Relaxed structures: Fd-3m MgIn2S4(100) on Cmc21 Bi2GeO5(100)

1 cell of MgIn2S4(100) on 2 of Bi2GeO5(100), with [011] along [01-1]; the film is strained by +1.9% and −0.5% in the plane and −0.9% along its normal. The learned potential PET-MAD placed the film on the substrate, for up to three pairs of terminations. DFT then relaxed up to 6 Å on each side of the interface, with the rest of the substrate held and the rest of the film rigid, and the same atoms of each slab alone.

The interface (24 Bi, 12 Ge, 14 In, 7 Mg, 60 O and 28 S atoms), relaxed in r2SCAN+rVV10:
145
Lattice="5.356 5.4836 0 -5.356 5.4836 0 0 0 56" pbc="T T F"
O -3.546 4.865 6.601
O 1.809 4.865 6.601
O -0.868 6.119 6.603
O 4.488 6.119 6.603
Bi -0.03 4.469 7.49
Bi -2.708 6.511 7.495
Bi 2.648 6.511 7.495
Bi -0.03 9.953 7.49
O -1.944 5.014 8.98
O 3.412 5.013 8.98
O -4.623 5.96 8.982
O 0.733 5.96 8.982
O -1.409 2.351 9.814
O 1.27 3.139 9.812
O -1.409 7.835 9.814
O 1.269 8.623 9.812
Ge 0.226 1.696 10.101
Ge -2.452 3.795 10.099
Ge 2.904 3.795 10.099
Ge 0.226 7.179 10.101
O 0.362 1.156 11.748
O -2.316 4.335 11.746
O 3.04 4.335 11.746
O 0.362 6.64 11.748
Bi 0.017 4.258 12.746
Bi -2.661 6.71 12.746
Bi 2.695 6.71 12.746
Bi 0.017 9.741 12.746
O 1.461 2.69 14.045
O -1.217 2.794 14.045
O -3.895 5.431 14.016
O 1.461 5.431 14.016
O -1.217 5.536 14.016
O 4.139 5.536 14.016
O 1.461 8.173 14.045
O -1.217 8.278 14.045
Bi 0.017 1.516 15.315
Bi -2.661 3.968 15.315
Bi 2.695 3.968 15.315
Bi 0.017 6.999 15.315
O 0.452 3.678 16.428
O -2.226 7.29 16.428
O 3.13 7.29 16.428
O 0.452 9.161 16.428
Ge 0.166 4.457 17.948
O -1.546 4.992 17.948
O 3.81 4.992 17.948
O -4.224 5.975 17.948
O 1.132 5.975 17.948
Ge -2.512 6.511 17.948
Ge 2.844 6.511 17.948
Ge 0.166 9.94 17.948
O 0.452 3.678 19.469
O -2.226 7.29 19.469
O 3.13 7.29 19.469
O 0.452 9.161 19.469
Bi 0.017 1.516 20.582
Bi -2.661 3.968 20.582
Bi 2.695 3.968 20.582
Bi 0.017 6.999 20.582
O 1.461 2.69 21.852
O -1.217 2.794 21.852
O -3.895 5.431 21.881
O 1.461 5.431 21.881
O -1.217 5.536 21.881
O 4.139 5.536 21.881
O 1.461 8.173 21.852
O -1.217 8.278 21.852
Bi 0.017 4.258 23.151
Bi -2.661 6.71 23.151
Bi 2.695 6.71 23.151
Bi 0.017 9.741 23.151
O 3.126 4.463 24.145
O -2.245 4.521 24.235
O 0.409 0.984 24.306
O 0.409 6.411 24.252
Ge 2.881 3.788 25.719
O 1.144 8.641 25.747
Ge 0.197 1.79 25.824
O 1.174 3.301 25.776
Ge -2.549 3.781 25.764
Ge 0.167 7.135 25.811
O -1.499 2.354 25.948
O -1.533 7.748 25.869
O 3.305 4.806 27.047
O -2.439 4.728 27.22
O 0.607 1.054 27.335
O 0.418 6.276 27.281
Bi 0.164 9.848 28.34
Bi -2.537 6.551 28.432
Bi -0.104 4.023 28.464
Bi 2.56 6.173 28.639
O 1.542 4.646 29.504
O 4.096 5.064 29.694
O -1.3 5.331 29.652
O -3.851 5.475 29.657
S 0.621 8.104 30.353
S -0.624 2.465 30.489
In -2.658 3.941 30.704
Mg -0.787 9.972 31.481
S 0.137 5.897 32.801
In 0.205 3.326 32.856
S 2.856 3.267 32.926
S 0.445 0.646 33.049
S -2.445 3.603 33.184
In -2.266 6.2 33.366
Mg 1.402 7.394 34.268
S 0.274 3.263 35.538
In 0.207 0.626 35.643
In 2.841 3.481 35.648
S 2.948 6.063 35.686
S 0.099 8.946 35.705
S -2.538 6.318 35.825
Mg -1.118 4.732 36.995
S 0.165 0.511 38.271
S 2.96 3.461 38.27
In 2.902 6.099 38.327
In 0.224 8.842 38.328
S -2.514 3.253 38.386
S 0.283 6.203 38.387
Mg 1.559 1.99 39.663
S 2.824 6.192 40.935
S 0.296 8.757 40.938
In -2.456 3.358 40.996
In 0.22 6.102 40.996
S 0.147 3.452 41.055
S -2.383 6.011 41.053
Mg 4.238 4.732 42.33
S 2.743 3.225 43.493
S -2.423 3.449 43.601
S 0.128 5.936 43.606
In 0.139 3.301 43.676
In -2.523 6.074 43.669
S 0.217 0.697 43.866
Mg 1.698 7.298 44.923
In 2.894 3.431 45.966
S 0.141 8.84 46.136
S -2.479 6.325 46.234
S 0.293 3.286 46.354
In 0.154 0.591 46.577
S 2.853 5.877 46.562
Mg -0.319 5.541 47.288
In 0.287 8.728 48.67
S -4.829 5.568 49.009
S -0.095 6.561 49.428

The strained slab of Fd-3m MgIn2S4(100) alone (14 In, 7 Mg and 28 S atoms), relaxed in r2SCAN+rVV10:
49
Lattice="5.356 5.4836 0 -5.356 5.4836 0 0 0 33.6" pbc="T T F"
S 0.592 9.1 7.01
S -0.273 3.086 7.461
In -2.591 3.316 7.76
Mg -0.382 9.628 9.097
In 0.2 3.445 9.902
S 0.068 6.056 9.912
S 2.876 3.272 10.123
S 0.42 0.713 10.216
S -2.512 3.49 10.304
In -2.356 6.125 10.468
Mg 1.389 7.357 11.522
S 0.27 3.323 12.628
In 0.199 0.688 12.803
In 2.85 3.452 12.793
S 2.953 6.043 12.865
S -2.544 6.293 12.95
S 0.103 8.976 12.868
Mg -1.124 4.734 14.147
S 0.159 0.514 15.423
S 2.955 3.464 15.422
S -2.52 3.256 15.538
In 2.896 6.102 15.48
S 0.277 6.206 15.539
In 0.218 8.844 15.48
Mg 1.554 1.993 16.815
In -2.461 3.361 18.148
In 0.215 6.105 18.148
S 2.819 6.194 18.087
S 0.29 8.759 18.09
S 0.142 3.455 18.207
S -2.388 6.014 18.205
Mg 4.232 4.734 19.482
S 2.738 3.228 20.645
In 0.133 3.303 20.828
S -2.429 3.451 20.753
S 0.123 5.939 20.758
In -2.528 6.077 20.822
S 0.212 0.699 21.018
Mg 1.693 7.301 22.075
In 2.888 3.433 23.118
S 0.135 8.843 23.288
S -2.484 6.327 23.386
S 0.287 3.288 23.506
In 0.149 0.594 23.73
S 2.848 5.879 23.714
Mg -0.325 5.543 24.44
In 0.282 8.731 25.822
S -4.834 5.57 26.161
S -0.1 6.564 26.58
